Relaxed structures: Fd-3m Ge(100) on Pnma CaZrO3(010)

2 cells of Ge(100) on 1 of CaZrO3(010), with [010] along [001]; the film is strained by +1.9% and −1.5% in the plane and −0.1% along its normal. The learned potential PET-MAD placed the film on the substrate, for up to three pairs of terminations. DFT then relaxed up to 6 Å on each side of the interface, with the rest of the substrate held and the rest of the film rigid, and the same atoms of each slab alone.

The interface (Ca10Ge32H4O30Zr10), relaxed in r2SCAN+rVV10:
86
Lattice="5.572 0 0 0 5.7655 0 0 0 56" pbc="T T F"
O 3.321 2.58 6.864
O 5.037 5.459 6.864
Ca 2.929 0.346 7.042
Ca 5.432 3.229 7.043
O 1.045 1.763 8.383
O 1.741 4.645 8.381
Zr 0.021 0.01 8.799
Zr 2.767 2.892 8.799
O 3.823 1.065 9.222
O 4.538 3.946 9.219
O 0.596 0.247 10.841
Ca 5.514 2.579 10.847
O 2.19 3.131 10.841
Ca 2.843 5.461 10.847
O 3.882 1.151 12.371
O 4.475 4.034 12.371
Zr 0 0 12.825
Zr 2.786 2.883 12.825
O 1.096 1.732 13.28
O 1.69 4.615 13.28
Ca 2.711 0.302 14.825
O 3.383 2.644 14.825
Ca 0.075 3.185 14.825
O 4.975 5.527 14.825
O 1.096 1.732 16.37
O 1.69 4.615 16.37
Zr 0 0 16.825
Zr 2.786 2.883 16.825
O 3.882 1.151 17.279
O 4.475 4.034 17.279
O 0.597 0.239 18.824
Ca 5.497 2.581 18.824
O 2.189 3.122 18.824
Ca 2.861 5.464 18.824
O 3.906 1.169 20.353
O 4.5 4.024 20.398
Zr 2.781 2.886 20.811
Zr 0.017 5.751 20.813
O 1.752 4.667 21.164
O 1.115 1.737 21.278
Ca 2.7 0.305 22.789
O 4.992 5.645 22.837
O 3.372 2.597 22.85
Ca 0.044 3.049 22.89
O 1.58 4.432 23.971
O 1.258 1.557 24.415
Zr 2.779 3 24.765
Zr 0.057 5.67 24.777
O 4.485 3.996 25.033
O 3.951 1.137 25.396
Ge 1.726 4.774 27.061
Ge 3.512 0.802 27.177
Ge 2.67 2.885 28.371
Ge 5.503 5.721 28.446
Ge 1.249 1.486 29.835
Ge 4.137 4.233 29.835
Ge 2.697 5.746 31.19
Ge 5.489 2.87 31.305
Ge 4.089 1.431 32.66
Ge 1.304 4.313 32.66
Ge 2.696 2.872 34.074
Ge 5.482 5.755 34.074
Ge 1.304 1.431 35.487
Ge 4.089 4.313 35.487
Ge 5.482 2.872 36.901
Ge 2.696 5.755 36.901
Ge 4.089 1.431 38.314
Ge 1.304 4.313 38.314
Ge 2.696 2.872 39.728
Ge 5.482 5.755 39.728
Ge 1.304 1.431 41.141
Ge 4.089 4.313 41.141
Ge 5.482 2.872 42.554
Ge 2.696 5.755 42.554
Ge 4.089 1.432 43.969
Ge 1.303 4.315 43.969
Ge 2.695 2.872 45.388
Ge 5.481 5.755 45.388
Ge 1.3 1.433 46.791
Ge 4.086 4.316 46.791
Ge 2.705 0.001 48.167
Ge 5.491 2.884 48.167
H 3.603 0.802 49.093
H 4.613 2.098 49.124
H 0.817 3.685 49.093
H 1.827 4.981 49.124

The strained slab of Fd-3m Ge(100) alone (Ge32H4), relaxed in r2SCAN+rVV10:
36
Lattice="5.572 0 0 0 5.7655 0 0 0 35.84" pbc="T T F"
Ge 1.599 4.812 6.755
Ge 3.285 0.805 7.573
Ge 2.555 3.03 8.322
Ge 5.459 5.733 8.388
Ge 1.223 1.466 9.813
Ge 4.107 4.228 9.828
Ge 2.677 5.743 11.196
Ge 5.471 2.871 11.303
Ge 4.064 1.432 12.663
Ge 1.278 4.315 12.663
Ge 2.671 2.873 14.076
Ge 5.457 5.756 14.076
Ge 1.278 1.432 15.489
Ge 4.064 4.315 15.489
Ge 5.457 2.873 16.903
Ge 2.671 5.756 16.903
Ge 4.064 1.432 18.316
Ge 1.278 4.315 18.316
Ge 2.671 2.873 19.73
Ge 5.457 5.756 19.73
Ge 1.278 1.432 21.143
Ge 4.064 4.315 21.143
Ge 5.457 2.873 22.556
Ge 2.671 5.756 22.556
Ge 4.063 1.433 23.971
Ge 1.277 4.316 23.971
Ge 2.669 2.873 25.39
Ge 5.455 5.756 25.39
Ge 1.275 1.435 26.794
Ge 4.061 4.317 26.794
Ge 2.679 0.003 28.169
Ge 5.465 2.885 28.169
H 3.577 0.804 29.096
H 4.587 2.1 29.126
H 0.791 3.687 29.096
H 1.801 4.983 29.126

The interface (Ca10Ge32H4O30Zr10), relaxed in r2SCAN+rVV10:
86
Lattice="5.572 0 0 0 5.7655 0 0 0 56" pbc="T T F"
O 3.847 1.101 6.999
O 4.512 3.982 6.997
Zr 5.446 0.007 7.422
Zr 2.91 2.891 7.422
O 1.19 1.575 7.778
O 1.596 4.459 7.778
Ca 2.647 0.253 9.217
Ca 0.138 3.135 9.219
O 3.409 2.646 9.334
O 4.949 5.529 9.334
O 1.104 1.714 10.858
O 1.682 4.597 10.858
Zr 2.782 2.864 11.342
Zr 0.004 5.747 11.343
O 3.882 1.151 11.786
O 4.475 4.034 11.786
O 0.597 0.239 13.331
Ca 5.497 2.581 13.331
O 2.189 3.122 13.331
Ca 2.861 5.464 13.331
O 3.882 1.151 14.877
O 4.475 4.034 14.877
Zr 0 0 15.331
Zr 2.786 2.883 15.331
O 1.096 1.732 15.785
O 1.69 4.615 15.785
Ca 2.711 0.302 17.331
O 3.383 2.644 17.331
Ca 0.075 3.185 17.331
O 4.975 5.527 17.331
O 1.096 1.732 18.876
O 1.69 4.615 18.876
Zr 0 0 19.33
Zr 2.786 2.883 19.33
O 3.882 1.151 19.785
O 4.475 4.034 19.785
O 0.608 0.228 21.326
Ca 5.492 2.58 21.342
O 2.167 3.143 21.323
Ca 2.871 5.462 21.317
O 3.852 1.134 22.886
O 4.462 4.028 22.882
Zr 0.01 0.003 23.316
Zr 2.755 2.879 23.319
O 1.011 1.781 23.718
O 1.689 4.625 23.857
O 3.271 2.58 25.298
Ca 0.028 3.212 25.284
O 4.981 5.48 25.304
Ca 2.812 0.321 25.358
Ge 0.234 0.413 26.941
Ge 3.243 3.311 27.15
Ge 1.085 4.139 28.196
Ge 3.929 1.249 28.345
Ge 5.367 2.672 29.736
Ge 2.535 5.519 29.697
Ge 1.197 1.233 31.135
Ge 3.968 4.123 31.131
Ge 2.577 2.682 32.545
Ge 5.363 5.565 32.545
Ge 3.97 1.241 33.958
Ge 1.184 4.124 33.958
Ge 5.363 2.682 35.371
Ge 2.577 5.565 35.371
Ge 1.184 1.241 36.785
Ge 3.97 4.124 36.785
Ge 2.577 2.682 38.198
Ge 5.363 5.565 38.198
Ge 3.97 1.241 39.612
Ge 1.184 4.124 39.612
Ge 5.363 2.682 41.025
Ge 2.577 5.565 41.025
Ge 1.184 1.241 42.439
Ge 3.97 4.124 42.439
Ge 2.576 2.684 43.853
Ge 5.362 5.566 43.853
Ge 3.968 1.241 45.272
Ge 1.182 4.124 45.272
Ge 5.36 2.685 46.676
Ge 2.574 5.567 46.676
Ge 1.193 1.253 48.051
Ge 3.979 4.136 48.051
H 0.315 0.467 49.008
H 2.09 2.054 48.978
H 3.1 3.35 49.008
H 4.876 4.937 48.978
